Relaxed structures: Al0.9375Ga0.0625P/Al0.1875Ga0.8125P on GaP(110)

Each layer is strained to the substrate's lattice, and an alloy is one quasirandom cell.

A superlattice of the two layers (Al36Ga28P64), relaxed in r2SCAN:
128
Lattice="7.6863 0 0 0 10.87 0 0 0 30.8991" pbc="T T T"
Al 0 0.001 0.971
Al 3.843 0.001 0.971
P 1.921 4.073 0.972
P 5.765 4.073 0.971
Al 0 5.435 0.97
Al 3.843 5.435 0.971
P 1.922 9.509 0.971
P 5.765 9.509 0.972
P 0 1.354 2.907
P 3.844 1.354 2.907
Al 1.921 2.719 2.906
Al 5.765 2.719 2.905
P 0 6.789 2.906
P 3.843 6.789 2.906
Al 1.921 8.154 2.905
Al 5.765 8.153 2.907
Al 0 0.001 4.844
Al 3.843 0.001 4.844
P 1.921 4.074 4.843
P 5.765 4.072 4.842
Al 3.844 5.438 4.843
Al 7.685 5.438 4.843
P 1.922 9.507 4.841
P 5.765 9.508 4.842
P 0 1.355 6.778
P 3.843 1.355 6.779
Al 1.922 2.72 6.778
Al 5.765 2.72 6.778
P 0.001 6.789 6.779
P 3.842 6.789 6.779
Al 1.922 8.157 6.778
Ga 5.765 8.154 6.779
Al 0 0.001 8.713
Al 3.843 0.001 8.714
P 1.922 4.073 8.714
P 5.765 4.072 8.714
Al 3.844 5.438 8.714
Al 7.685 5.438 8.714
P 1.922 9.507 8.715
P 5.765 9.508 8.716
P 3.843 6.79 10.65
P 3.844 1.354 10.652
P 7.685 1.353 10.65
Al 1.921 2.72 10.651
Al 5.765 2.72 10.651
P 0 6.789 10.651
Al 1.922 8.154 10.651
Al 5.765 8.153 10.651
Al 0 0.001 12.587
Al 3.843 0 12.589
P 1.922 4.073 12.588
P 5.764 4.072 12.588
Al 3.845 5.438 12.586
Al 7.685 5.438 12.587
P 1.922 9.507 12.586
P 5.765 9.508 12.585
P 0 1.354 14.521
P 3.843 1.354 14.522
Al 1.922 2.718 14.524
Al 5.765 2.718 14.524
P 0.001 6.792 14.523
P 3.842 6.79 14.521
Al 1.923 8.157 14.523
Ga 5.764 8.157 14.524
Al 0.001 0.003 16.455
Ga 3.844 0 16.457
P 1.922 4.076 16.454
P 5.765 4.074 16.456
Al 3.844 5.437 16.455
Al 7.685 5.437 16.456
P 1.921 9.509 16.456
P 5.766 9.51 16.456
P -0.001 1.358 18.384
P 3.844 1.357 18.384
Ga 1.922 2.718 18.387
Ga 5.764 2.718 18.388
P 0 6.795 18.383
P 3.843 6.793 18.383
Ga 1.923 8.155 18.388
Ga 5.763 8.155 18.386
Ga 0 0.003 20.309
Ga 3.843 0.002 20.309
P 1.923 4.078 20.309
P 5.763 4.078 20.31
Ga 0 5.439 20.309
Ga 3.843 5.439 20.309
P 1.921 9.514 20.31
P 5.765 9.514 20.308
P 0 1.358 22.235
P 3.843 1.357 22.234
Ga 1.922 2.718 22.232
Ga 5.764 2.718 22.232
P 0 6.794 22.236
P 3.843 6.793 22.235
Ga 1.923 8.155 22.232
Ga 5.763 8.156 22.231
Al 0 0.002 24.162
Ga 3.843 0.001 24.161
P 1.922 4.075 24.162
P 5.765 4.075 24.162
Al 0 5.434 24.162
Al 3.843 5.434 24.162
P 1.921 9.511 24.162
P 5.765 9.511 24.161
P 0 1.358 26.09
P 3.843 1.357 26.088
Ga 1.922 2.718 26.092
Ga 5.764 2.718 26.092
P 0 6.795 26.088
P 3.843 6.793 26.09
Ga 1.923 8.156 26.092
Ga 5.763 8.156 26.092
Ga 0 0.004 28.016
Ga 3.843 0.003 28.013
P 1.922 4.079 28.014
P 5.764 4.079 28.014
Ga 0 5.439 28.015
Ga 3.843 5.439 28.016
P 1.922 9.515 28.014
P 5.765 9.515 28.014
P 0 1.358 29.942
P 3.843 1.358 29.94
Ga 1.922 2.719 29.936
Ga 5.764 2.719 29.935
P 0 6.793 29.941
P 3.843 6.793 29.942
Ga 1.922 8.154 29.935
Ga 5.764 8.155 29.936
